Relaxed point defects in ThTb2Al6 (I41/amd)

Each is one defect in a periodic cell, named by the atoms that it adds and removes. Nearby atoms may have rearranged, and its site needn't be the most stable one. Unless it was free, the lattice is the bulk crystal's, which may come from another functional.

One interstitial H atom (Al12HTb4Th2), relaxed in r2SCAN with the lattice free:
19
Lattice="-0.0028 5.6196 0.0097 -5.6182 5.6224 0.015 14.0341 -14.0355 11.881" pbc="T T T"
Tb -2.838 4.183 0.972
H -1.112 5.386 1.379
Al 1.426 1.413 1.973
Al -1.417 1.494 2.038
Th 0.001 4.255 2.977
Al 2.797 -2.796 3.994
Al 2.803 0.031 4.001
Tb 5.615 -4.205 4.955
Al 7.023 -7.018 5.945
Al 4.213 -1.397 5.96
Tb 2.806 1.419 6.949
Al 5.616 -5.604 7.918
Al 5.62 -2.816 7.919
Th 8.426 -7.022 8.914
Al 9.847 -9.84 9.877
Al 7.018 -4.208 9.918
Tb 11.231 -7.005 10.855
Al 8.511 -8.427 11.82
Al 8.421 -5.636 11.886
